Relaxed structures from a DFT study of SiH2SiH2 adsorbed on Ni/Si-terminated NiSi(010) (axes b < a < c)

They can include metastable forms and reference structures, such as a clean host or a free molecule. Learned potentials proposed many of the starting structures, and made any amorphous part.

A slab (H4Ni40Si42), relaxed in rev-vdW-DF2 with the first 32 atoms held:
86
Lattice="11.2008 0 0 -5.6004 10.3126 0 0 0 22.5" pbc="T T F"
Ni 1.742 0.04 6
Ni 7.342 0.04 6
Si -0.473 0.931 6
Si 5.128 0.931 6
Ni 1.058 2.618 6
Ni 6.659 2.618 6
Si 3.273 3.509 6
Si 8.873 3.509 6
Ni 1.742 5.196 6
Ni 7.343 5.196 6
Si -0.473 6.087 6
Si 5.128 6.087 6
Ni 1.058 7.774 6
Ni 6.659 7.774 6
Si -2.328 8.666 6
Si 3.273 8.666 6
Si 2.328 1.647 7.682
Si 7.928 1.647 7.682
Ni -1.058 2.538 7.682
Ni 4.542 2.538 7.682
Si 0.473 4.225 7.682
Si 6.073 4.225 7.682
Ni -1.742 5.117 7.682
Ni 3.858 5.117 7.682
Si -3.273 6.803 7.682
Si 2.328 6.803 7.682
Ni -1.058 7.695 7.682
Ni 4.542 7.695 7.682
Si 0.473 9.382 7.682
Si 6.073 9.382 7.682
Ni -1.742 10.273 7.682
Ni 3.858 10.273 7.682
Si -0.447 0.935 9.335
Si 8.86 3.516 9.326
Ni 7.345 5.208 9.34
Si -0.433 6.074 9.313
Ni 1.059 7.789 9.343
Si -2.343 8.682 9.327
Ni 7.328 0.05 9.397
Ni 1.749 0.051 9.357
Si 5.124 0.924 9.36
Ni 1.068 2.625 9.355
Ni 6.641 2.628 9.352
Si 3.27 3.504 9.36
Ni 1.758 5.213 9.367
Si 5.131 6.107 9.356
Ni 6.661 7.802 9.399
Si 3.247 8.67 9.353
Ni -1.048 7.657 10.923
Si 7.964 1.691 11.003
Ni -1.062 2.547 10.993
Ni 4.513 2.531 11.05
Si 0.49 4.199 11.018
Si 6.04 4.226 11.009
Ni -1.703 5.103 10.983
Ni 3.853 5.141 11.021
Si -3.233 6.763 11.018
Ni 4.495 7.72 11.034
Ni -1.727 10.242 11.048
Ni 3.881 10.302 11.002
Si 2.331 1.602 11.069
Si 2.283 6.843 11.104
Si 0.439 9.354 11.076
Si 6.069 9.425 11.08
Ni 7.344 0.141 12.5
Ni 6.704 2.696 12.549
Ni 7.343 5.205 12.549
Ni 6.629 7.772 12.489
Ni 1.06 2.657 12.579
Ni 1.748 5.208 12.574
Si -0.379 5.991 12.629
Si 5.197 6.049 12.649
Si -2.447 8.551 12.584
Si 3.172 8.709 12.647
Ni 1.755 0.077 12.726
Si -0.414 0.936 12.669
Si 5.185 1.009 12.708
Si 3.216 3.489 12.684
Si 8.849 3.497 12.69
Ni 0.98 7.837 12.776
H 0.597 8.405 14.322
H 2.425 0.293 14.362
Si -0.994 8.377 14.43
Si 3.98 0.349 14.612
H -1.309 7.424 15.537
H 4.139 1.167 15.864

A slab (H4Ni40Si42), relaxed in rev-vdW-DF2 with the first 32 atoms held:
86
Lattice="11.2008 0 0 -5.6004 10.3126 0 0 0 22.5" pbc="T T F"
Ni 1.742 0.04 6
Ni 7.342 0.04 6
Si -0.473 0.931 6
Si 5.128 0.931 6
Ni 1.058 2.618 6
Ni 6.659 2.618 6
Si 3.273 3.509 6
Si 8.873 3.509 6
Ni 1.742 5.196 6
Ni 7.343 5.196 6
Si -0.473 6.087 6
Si 5.128 6.087 6
Ni 1.058 7.774 6
Ni 6.659 7.774 6
Si -2.328 8.666 6
Si 3.273 8.666 6
Si 2.328 1.647 7.682
Si 7.928 1.647 7.682
Ni -1.058 2.538 7.682
Ni 4.542 2.538 7.682
Si 0.473 4.225 7.682
Si 6.073 4.225 7.682
Ni -1.742 5.117 7.682
Ni 3.858 5.117 7.682
Si -3.273 6.803 7.682
Si 2.328 6.803 7.682
Ni -1.058 7.695 7.682
Ni 4.542 7.695 7.682
Si 0.473 9.382 7.682
Si 6.073 9.382 7.682
Ni -1.742 10.273 7.682
Ni 3.858 10.273 7.682
Ni 6.654 2.614 9.33
Si 3.227 3.484 9.316
Si 8.869 3.518 9.348
Ni 1.743 5.219 9.335
Si 5.174 6.114 9.31
Ni 1.731 0.046 9.367
Ni 7.347 0.041 9.377
Si -0.473 0.917 9.365
Si 5.121 0.925 9.354
Ni 1.04 2.623 9.364
Ni 7.36 5.215 9.357
Si -0.466 6.108 9.353
Ni 1.073 7.796 9.389
Ni 6.67 7.809 9.362
Si -2.343 8.679 9.357
Si 3.292 8.686 9.362
Ni 3.863 5.103 10.878
Si 7.943 1.646 11.027
Ni 4.505 2.53 10.989
Ni -1.071 2.576 11.024
Si 6.054 4.181 10.97
Si 0.474 4.259 11.013
Si 2.409 6.835 11.038
Ni -1.098 7.698 11.045
Ni 4.571 7.681 11.006
Si 0.427 9.388 11.039
Si 2.305 1.622 11.062
Ni -1.718 5.136 11.051
Si -3.31 6.79 11.079
Si 6.096 9.394 11.149
Ni -1.763 10.28 11.056
Ni 3.895 10.269 11.088
Ni 7.317 0.082 12.547
Ni 7.299 5.16 12.534
Ni 1.79 5.258 12.548
Ni 1.09 7.824 12.525
Si -0.435 1.06 12.641
Ni 1.114 2.744 12.553
Ni 6.648 2.65 12.559
Si 5.126 5.862 12.638
Si -2.486 8.623 12.626
Si 5.197 0.925 12.658
Si 3.282 3.541 12.668
Si 8.795 3.481 12.679
Si -0.355 6.09 12.669
Si 3.228 8.686 12.749
Ni 1.778 0.132 12.774
Ni 6.564 7.689 12.756
H 6.504 7.683 14.337
Si 4.942 8.344 14.41
H 1.762 0.026 14.523
Si 0.184 0.208 14.704
H 4.488 7.537 15.589
H 0.055 1.133 15.875

A slab (H4Ni40Si42), relaxed in rev-vdW-DF2 with the first 32 atoms held:
86
Lattice="11.2008 0 0 -5.6004 10.3126 0 0 0 22.5" pbc="T T F"
Ni 1.742 0.04 6
Ni 7.342 0.04 6
Si -0.473 0.931 6
Si 5.128 0.931 6
Ni 1.058 2.618 6
Ni 6.659 2.618 6
Si 3.273 3.509 6
Si 8.873 3.509 6
Ni 1.742 5.196 6
Ni 7.343 5.196 6
Si -0.473 6.087 6
Si 5.128 6.087 6
Ni 1.058 7.774 6
Ni 6.659 7.774 6
Si -2.328 8.666 6
Si 3.273 8.666 6
Si 2.328 1.647 7.682
Si 7.928 1.647 7.682
Ni -1.058 2.538 7.682
Ni 4.542 2.538 7.682
Si 0.473 4.225 7.682
Si 6.073 4.225 7.682
Ni -1.742 5.117 7.682
Ni 3.858 5.117 7.682
Si -3.273 6.803 7.682
Si 2.328 6.803 7.682
Ni -1.058 7.695 7.682
Ni 4.542 7.695 7.682
Si 0.473 9.382 7.682
Si 6.073 9.382 7.682
Ni -1.742 10.273 7.682
Ni 3.858 10.273 7.682
Si 5.154 0.938 9.325
Ni 6.671 2.627 9.34
Si 3.246 3.518 9.319
Si 5.162 6.092 9.32
Ni 6.654 7.792 9.349
Si -2.364 8.663 9.345
Ni 1.719 0.047 9.392
Ni 7.356 0.046 9.37
Si -0.488 0.926 9.374
Ni 1.033 2.629 9.351
Si 8.885 3.506 9.369
Ni 1.74 5.217 9.352
Ni 7.361 5.211 9.361
Si -0.469 6.095 9.355
Ni 1.067 7.789 9.383
Si 3.279 8.683 9.351
Si 2.36 1.692 10.993
Ni 4.531 2.55 10.97
Si 0.451 4.222 11.023
Si 6.084 4.196 10.997
Ni -1.739 5.128 11.042
Ni 3.885 5.114 10.961
Si 2.381 6.809 11.044
Ni -1.109 7.69 11.016
Ni 4.553 7.669 10.982
Si 0.416 9.388 11.016
Ni -1.738 10.292 10.966
Si 7.94 1.635 11.053
Ni -1.079 2.534 11.087
Si -3.321 6.817 11.098
Si 6.045 9.363 11.098
Ni 3.882 10.263 11.093
Ni 1.787 0.136 12.492
Ni 1.766 5.217 12.543
Ni 1.031 7.806 12.507
Ni 7.28 0.067 12.55
Ni 6.633 2.646 12.569
Ni 1.132 2.697 12.557
Ni 7.331 5.188 12.57
Si 5.202 5.945 12.636
Si -2.429 8.683 12.619
Si 5.155 0.917 12.65
Si -0.376 0.985 12.742
Si 3.279 3.503 12.686
Si 8.788 3.474 12.7
Si -0.378 6.06 12.65
Si 3.162 8.638 12.683
Ni 6.582 7.792 12.783
H 6.403 8.109 14.358
Si 4.775 8.326 14.412
Si 10.254 0.312 14.924
H 8.846 0.636 15.331
H 4.393 7.34 15.472
H 0.023 0.842 15.936

A slab (H4Ni40Si42), relaxed in rev-vdW-DF2 with the first 32 atoms held:
86
Lattice="11.2008 0 0 -5.6004 10.3126 0 0 0 22.5" pbc="T T F"
Ni 1.742 0.04 6
Ni 7.342 0.04 6
Si -0.473 0.931 6
Si 5.128 0.931 6
Ni 1.058 2.618 6
Ni 6.659 2.618 6
Si 3.273 3.509 6
Si 8.873 3.509 6
Ni 1.742 5.196 6
Ni 7.343 5.196 6
Si -0.473 6.087 6
Si 5.128 6.087 6
Ni 1.058 7.774 6
Ni 6.659 7.774 6
Si -2.328 8.666 6
Si 3.273 8.666 6
Si 2.328 1.647 7.682
Si 7.928 1.647 7.682
Ni -1.058 2.538 7.682
Ni 4.542 2.538 7.682
Si 0.473 4.225 7.682
Si 6.073 4.225 7.682
Ni -1.742 5.117 7.682
Ni 3.858 5.117 7.682
Si -3.273 6.803 7.682
Si 2.328 6.803 7.682
Ni -1.058 7.695 7.682
Ni 4.542 7.695 7.682
Si 0.473 9.382 7.682
Si 6.073 9.382 7.682
Ni -1.742 10.273 7.682
Ni 3.858 10.273 7.682
Ni 7.363 0.048 9.346
Si 5.18 0.94 9.312
Si 3.268 3.534 9.339
Ni 7.362 5.2 9.349
Si -0.462 6.096 9.344
Si 5.149 6.097 9.342
Si -2.359 8.654 9.329
Ni 1.717 0.051 9.374
Si -0.493 0.946 9.367
Ni 1.042 2.631 9.363
Ni 6.679 2.633 9.364
Si 8.889 3.493 9.377
Ni 1.741 5.208 9.357
Ni 1.066 7.795 9.373
Ni 6.652 7.792 9.359
Si 3.277 8.684 9.358
Ni -1.73 10.272 10.897
Si 2.389 1.675 10.985
Ni 4.571 2.563 10.971
Si 0.438 4.209 11.037
Si 6.099 4.241 11.043
Ni -1.733 5.123 11.018
Ni 3.903 5.139 11.021
Si -3.261 6.798 11.033
Si 2.337 6.787 11.034
Ni -1.073 7.697 11.007
Ni 4.529 7.709 11.029
Si 7.911 1.586 11.064
Ni -1.103 2.514 11.133
Si 0.454 9.426 11.057
Si 6.061 9.393 11.078
Ni 3.873 10.274 11.087
Ni 1.845 0.102 12.505
Ni 1.152 2.675 12.536
Ni 1.025 7.801 12.545
Ni 6.621 2.594 12.602
Ni 1.747 5.207 12.553
Ni 7.345 5.244 12.596
Ni 6.693 7.822 12.576
Si 3.12 8.649 12.613
Si -0.302 0.933 12.715
Si 4.999 0.913 12.66
Si 3.272 3.5 12.666
Si 8.779 3.528 12.721
Si -0.396 6.047 12.667
Si 5.216 6.097 12.674
Si -2.36 8.649 12.657
Ni 7.188 0.066 12.818
H 7.36 0.067 14.43
Si 7.8 1.683 14.405
Si 10.041 1.165 14.882
H -0.411 2.242 15.607
H 7.035 2.173 15.598
H 4.459 10.217 15.7

A slab (H4Ni40Si42), relaxed in rev-vdW-DF2 with the first 32 atoms held:
86
Lattice="11.2008 0 0 -5.6004 10.3126 0 0 0 22.5" pbc="T T F"
Ni 1.742 0.04 6
Ni 7.342 0.04 6
Si -0.473 0.931 6
Si 5.128 0.931 6
Ni 1.058 2.618 6
Ni 6.659 2.618 6
Si 3.273 3.509 6
Si 8.873 3.509 6
Ni 1.742 5.196 6
Ni 7.343 5.196 6
Si -0.473 6.087 6
Si 5.128 6.087 6
Ni 1.058 7.774 6
Ni 6.659 7.774 6
Si -2.328 8.666 6
Si 3.273 8.666 6
Si 2.328 1.647 7.682
Si 7.928 1.647 7.682
Ni -1.058 2.538 7.682
Ni 4.542 2.538 7.682
Si 0.473 4.225 7.682
Si 6.073 4.225 7.682
Ni -1.742 5.117 7.682
Ni 3.858 5.117 7.682
Si -3.273 6.803 7.682
Si 2.328 6.803 7.682
Ni -1.058 7.695 7.682
Ni 4.542 7.695 7.682
Si 0.473 9.382 7.682
Si 6.073 9.382 7.682
Ni -1.742 10.273 7.682
Ni 3.858 10.273 7.682
Si 5.155 0.938 9.334
Ni 1.042 2.621 9.35
Si 3.265 3.526 9.348
Si -0.447 6.098 9.338
Ni 6.646 7.775 9.324
Si -2.356 8.681 9.323
Si 3.262 8.69 9.348
Ni 1.731 0.063 9.366
Ni 7.356 0.054 9.35
Si -0.487 0.929 9.365
Ni 6.681 2.629 9.408
Si 8.879 3.509 9.361
Ni 1.747 5.205 9.355
Ni 7.343 5.2 9.371
Si 5.116 6.078 9.356
Ni 1.066 7.801 9.389
Si 2.319 1.682 11.048
Ni 4.55 2.544 10.997
Si 0.454 4.189 10.996
Si 6.036 4.265 11.049
Ni -1.712 5.144 11.018
Si -3.261 6.828 11.012
Ni -1.066 7.727 10.975
Ni 4.517 7.691 10.981
Si 6.087 9.339 11.006
Ni -1.734 10.294 10.975
Si 7.964 1.591 11.062
Ni -1.087 2.508 11.063
Ni 3.841 5.115 11.081
Si 2.306 6.762 11.076
Si 0.463 9.443 11.069
Ni 3.894 10.257 11.102
Ni 1.811 0.045 12.521
Ni 6.662 2.62 12.561
Ni 1.672 5.124 12.639
Ni 7.292 5.305 12.569
Ni 1.04 7.825 12.56
Ni 6.689 7.827 12.584
Si 5.069 0.927 12.712
Ni 1.019 2.651 12.74
Si 3.244 3.428 12.686
Si 8.8 3.675 12.689
Si -0.442 6.144 12.656
Si 5.163 6.138 12.708
Si -2.34 8.622 12.682
Si 3.193 8.612 12.653
Ni 7.261 0.066 12.788
Si -0.302 0.722 12.761
H 0.854 4.047 13.579
Si 7.95 1.731 14.245
Si -0.944 2.518 14.155
H 7.843 0.108 14.343
H 7.447 2.171 15.587
H -0.636 2.848 15.585
